Relaxed crystal structures

CsGaSe2 (C2/c), relaxed in r2SCAN+rVV10:
{"group": "C2/c", "cell": {"a": 11.019, "b": 11.019, "c": 16.823, "beta": 99.44}, "sites": [["Cs", "8f", 0.0377, 0.1873, 0.3993], ["Cs", "8f", 0.2135, 0.4378, 0.1034], ["Ga", "8f", 0.1037, 0.1891, 0.6715], ["Ga", "8f", 0.143, 0.4358, 0.8285], ["Se", "4e", 0, 0.4299, 0.25], ["Se", "4e", 0, 0.9452, 0.25], ["Se", "8f", 0.0421, 0.3125, 0.9185], ["Se", "8f", 0.2086, 0.0625, 0.5843], ["Se", "8f", 0.2424, 0.1877, 0.2499]]}

Li7CuGa8S16 (P-4), relaxed in r2SCAN+rVV10:
{"group": "P-4", "cell": {"a": 7.77, "c": 10.318}, "sites": [["Cu", "1a", 0, 0, 0], ["Li", "1c", 0.5, 0.5, 0], ["Li", "2g", 0, 0.5, 0.5002], ["Li", "4h", 0.2497, 0.2495, 0.2486], ["Ga", "1b", 0, 0, 0.5], ["Ga", "1d", 0.5, 0.5, 0.5], ["Ga", "2g", 0, 0.5, 0.0003], ["Ga", "4h", 0.2488, 0.2479, 0.7508], ["S", "4h", 0.2525, 0.9912, 0.1212], ["S", "4h", 0.7589, 0.4904, 0.1248], ["S", "4h", 0.759, 0.9921, 0.625], ["S", "4h", 0.2586, 0.4901, 0.626]]}

KTlGa2S4 (C2/c), relaxed in r2SCAN+rVV10:
{"group": "C2/c", "cell": {"a": 10.325, "b": 10.324, "c": 14.948, "beta": 100.12}, "sites": [["K", "8f", 0.0382, 0.188, 0.3919], ["Tl", "8f", 0.2148, 0.4394, 0.1165], ["Ga", "8f", 0.1023, 0.1891, 0.6634], ["Ga", "8f", 0.1452, 0.4358, 0.8394], ["S", "4e", 0, 0.432, 0.25], ["S", "4e", 0, 0.9446, 0.25], ["S", "8f", 0.0432, 0.3128, 0.9322], ["S", "8f", 0.206, 0.0649, 0.5709], ["S", "8f", 0.243, 0.1881, 0.2474]]}

SrGa2S4 (Fddd), relaxed in r2SCAN+rVV10:
{"group": "Fddd", "origin": 2, "cell": {"a": 20.488, "b": 20.824, "c": 12.203}, "sites": [["Sr", "8a", 0.125, 0.125, 0.125], ["Sr", "8b", 0.125, 0.125, 0.625], ["Sr", "16f", 0.125, 0.3768, 0.125], ["Ga", "32h", -0.0122, -0.0006, 0.1237], ["Ga", "32h", 0.0539, -0.0002, 0.4146], ["S", "32h", -0.0004, 0.0824, 0.0013], ["S", "32h", 0, 0.0827, 0.4989], ["S", "32h", 0.0782, -0.0011, 0.2353], ["S", "32h", 0.1555, 0.0011, 0.4949]]}

NaGaSe2 (Fdd2), relaxed in r2SCAN+rVV10:
{"group": "Fdd2", "cell": {"a": 9.97, "b": 8.845, "c": 9.056}, "sites": [["Na", "8a", 0, 0, 0.032], ["Ga", "8a", 0, 0, 0.4739], ["Se", "16b", 0.282, 0.9793, 0.087]]}

AuGaS2 (Ibam), relaxed in r2SCAN+rVV10:
{"group": "Ibam", "cell": {"a": 6.458, "b": 8.771, "c": 6.064}, "sites": [["Ga", "4a", 0, 0, 0.25], ["Au", "4d", 0.5, 0, 0], ["S", "8j", 0.1921, 0.1385, 0]]}

CsAuGa2S4 (P2/m), relaxed in r2SCAN+rVV10:
{"group": "P2/m", "cell": {"a": 6.207, "b": 6.052, "c": 6.644, "beta": 108.52}, "sites": [["Cs", "1h", 0.5, 0.5, 0.5], ["Au", "1d", 0.5, 0, 0], ["Ga", "2i", 0, 0.2585, 0], ["S", "2m", 0.2591, 0, 0.202], ["S", "2n", 0.8668, 0.5, 0.1897]]}
